Relaxed point defects in Ga3SiCN3 (Pm)

Each is one defect in a periodic cell, named by the atoms that it adds and removes. Nearby atoms may have rearranged, and its site needn't be the most stable one. Unless it was free, the lattice is the bulk crystal's, which may come from another functional.

Si in place of one Ga atom (C8Ga23N24Si9, charge +1), relaxed in r2SCAN:
64
Lattice="-5.1097 6.2905 -5.4564 -5.1097 -6.2905 -5.4564 -5.173 6.2905 5.4568" pbc="T T T"
N -8.418 1.572 -8.332
N -8.465 -1.578 -8.182
Si -10.253 1.571 -8.213
C -10.824 3.134 -7.379
Ga -7.684 -0.017 -7.284
Ga -7.684 3.16 -7.283
Ga -5.119 -3.16 -5.451
Ga -10.253 0.005 -5.462
Ga -10.253 3.137 -5.462
Ga -10.275 6.279 -5.462
N -8.292 0.007 -5.445
N -8.293 3.136 -5.444
N -8.321 6.292 -5.416
Ga -7.69 -1.569 -4.506
Ga -7.676 1.571 -4.512
Ga -12.817 4.726 -4.488
Ga -7.69 4.712 -4.505
N -5.736 -4.72 -4.425
N -5.704 -1.581 -4.419
N -10.857 1.571 -4.413
N -5.703 1.572 -4.418
N -10.851 4.714 -4.41
N -5.705 4.723 -4.42
N -8.491 -1.558 -2.709
Si -5.138 -1.575 -2.728
N -3.355 -1.571 -2.726
Si -10.282 1.571 -2.728
N -8.498 1.571 -2.73
Si -5.135 1.57 -2.729
N -3.353 1.572 -2.726
Si -10.276 4.712 -2.72
N -8.49 4.699 -2.708
Si -5.138 4.717 -2.729
Si -10.317 7.861 -2.712
N -8.533 7.862 -2.742
C -5.733 -0.002 -1.913
C -10.863 3.143 -1.901
C -5.732 3.143 -1.914
C -10.872 6.284 -1.911
C -5.714 6.299 -1.922
C -10.872 9.439 -1.912
Ga -7.718 0.019 -1.82
Ga -2.585 0.004 -1.809
Ga -7.717 3.122 -1.819
Ga -2.585 3.139 -1.808
Ga -7.721 6.294 -1.83
Ga -7.721 9.43 -1.828
Ga -0.009 0.011 0.004
N -3.211 3.141 0.042
Ga -5.165 3.154 -0.007
Ga -10.278 6.286 -0.003
N -8.317 6.267 0.024
Ga -10.278 9.437 -0.004
N -8.318 9.457 0.025
N -8.276 0.127 0.107
N -8.275 3.013 0.109
Si -7.738 1.57 0.957
Ga -2.593 1.571 0.951
Ga -7.707 4.707 0.968
N -5.741 4.718 1.046
Ga -7.72 7.861 0.95
N -5.928 1.572 1.054
Si -5.167 4.721 2.737
C -5.754 6.29 3.555

N in place of one C atom (C19Ga60N61Si20, charge +1), relaxed in r2SCAN:
160
Lattice="0 12.581 0 -10.251 6.2905 -5.4562 -5.2046 6.2905 10.9134" pbc="T T T"
Si -10.277 7.863 -2.726
N -8.475 7.858 -2.726
Si -10.282 11.009 -2.724
N -8.496 11.008 -2.726
Si -5.14 11.002 -2.723
Si -10.282 14.153 -2.725
N -8.496 14.154 -2.726
Si -5.14 14.162 -2.723
Si -10.277 17.3 -2.726
N -8.475 17.304 -2.726
N -5.716 6.292 -1.935
C -10.866 9.433 -1.913
C -5.738 9.409 -1.9
C -10.87 12.582 -1.911
C -5.731 12.583 -1.911
C -10.866 15.73 -1.913
C -5.738 15.756 -1.9
C -10.86 18.872 -1.91
Ga -7.77 6.291 -1.821
Ga -7.731 9.446 -1.811
Ga -7.724 12.581 -1.815
Ga -7.731 15.717 -1.811
N -3.182 3.143 0.034
N -8.287 6.29 0.024
Ga -5.128 6.291 0.043
N -3.201 6.289 0.018
Ga -10.286 9.439 -0.001
N -8.326 9.437 0.033
Ga -5.135 9.448 0.005
N -3.183 9.435 0.034
Ga -10.284 12.582 -0.001
N -8.326 12.58 0.031
Ga -5.137 12.582 -0.001
N -3.181 12.58 0.033
Ga -10.285 15.724 -0.001
N -8.325 15.723 0.033
Ga -5.133 15.715 0.006
Ga -10.277 18.872 -0.001
N -0.594 1.572 1.043
N -5.743 4.721 1.027
Ga -2.573 4.713 0.957
N -0.603 4.72 1.041
Ga -7.722 7.876 0.961
N -5.744 7.86 1.026
Ga -2.573 7.866 0.957
N -0.603 7.86 1.041
Ga -12.86 11.01 0.954
N -10.885 11.008 1.044
Ga -7.716 11.012 0.954
N -5.74 11.01 1.042
Ga -2.571 11.01 0.957
N -0.594 11.009 1.043
Ga -7.715 14.149 0.954
Ga -2.57 14.15 0.957
Ga -12.86 14.154 0.954
N -10.884 14.155 1.044
N -5.739 14.153 1.042
Ga -12.855 17.299 0.953
N -10.876 17.302 1.042
Ga -7.721 17.286 0.961
Ga -12.855 20.443 0.953
N -10.876 20.442 1.042
Si -5.169 4.72 2.733
N -3.386 4.72 2.73
N -8.526 7.861 2.734
Si -5.169 7.862 2.733
N -3.386 7.861 2.73
N -13.672 11.005 2.734
Si -10.312 11.008 2.732
N -8.528 11.008 2.732
Si -5.168 11.009 2.733
N -3.383 11.009 2.733
N -13.672 14.153 2.733
Si -10.312 14.156 2.732
N -8.527 14.153 2.731
Si -5.168 14.154 2.734
N -3.383 14.154 2.734
N -13.669 17.297 2.732
Si -10.311 17.301 2.734
N -8.526 17.299 2.734
N -13.669 20.442 2.732
Si -10.311 20.444 2.734
C -5.761 6.291 3.542
C -5.762 9.434 3.54
C -10.904 12.582 3.543
C -5.759 12.582 3.545
C -5.762 15.73 3.541
C -10.903 18.872 3.549
Ga -2.61 3.145 3.642
Ga -2.609 6.291 3.645
C -10.904 9.437 3.55
Ga -7.752 9.438 3.642
Ga -2.609 9.437 3.642
Ga -12.896 12.579 3.633
Ga -7.748 12.581 3.635
Ga -2.608 12.582 3.644
Ga -12.895 15.725 3.637
C -10.903 15.727 3.55
Ga -7.752 15.723 3.643
Ga -12.893 18.869 3.64
Ga -7.751 18.871 3.645
Ga -12.895 22.014 3.637
Ga -10.307 12.583 5.439
Ga -5.174 6.291 5.456
N -3.217 6.291 5.489
Ga -10.312 9.438 5.455
N -8.359 9.44 5.494
Ga -5.172 9.435 5.453
N -3.214 9.436 5.488
N -13.499 12.581 5.484
N -8.357 12.581 5.487
Ga -5.169 12.581 5.453
N -3.212 12.58 5.49
N -13.498 15.728 5.488
Ga -10.312 15.728 5.456
N -8.359 15.722 5.495
Ga -5.172 15.728 5.453
N -3.214 15.725 5.489
Ga -15.447 18.871 5.455
N -13.495 18.871 5.49
Ga -10.312 18.874 5.456
N -8.357 18.872 5.493
N -13.498 22.014 5.488
Ga -7.747 7.865 6.411
Ga -12.897 11.007 6.391
Ga -7.745 11.012 6.406
Ga -12.897 14.155 6.391
Ga -7.744 14.151 6.406
Ga -12.887 17.3 6.408
Ga -7.747 17.299 6.411
Ga -12.887 20.443 6.408
N -5.775 7.864 6.498
N -10.922 11.033 6.517
N -5.776 11.009 6.499
N -10.922 14.132 6.517
N -5.775 14.153 6.499
N -10.915 17.294 6.504
N -5.775 17.299 6.498
N -10.915 20.452 6.504
Si -5.205 7.863 8.187
Si -10.338 11.002 8.176
N -8.577 11.028 8.198
Si -5.2 11.006 8.186
N -8.577 14.134 8.198
Si -10.337 14.163 8.176
Si -5.2 14.156 8.186
N -8.564 17.293 8.192
Si -5.205 17.299 8.187
N -8.564 20.45 8.191
C -5.799 9.438 9.001
C -5.787 12.581 9.002
C -5.799 15.725 9.001
C -5.798 18.872 9
Ga -7.785 9.435 9.101
Ga -7.761 12.581 9.099
Ga -7.786 15.727 9.101
Ga -7.787 18.871 9.097
Ga -5.206 6.291 10.904
Ga -5.205 9.438 10.908
Ga -5.205 15.724 10.908
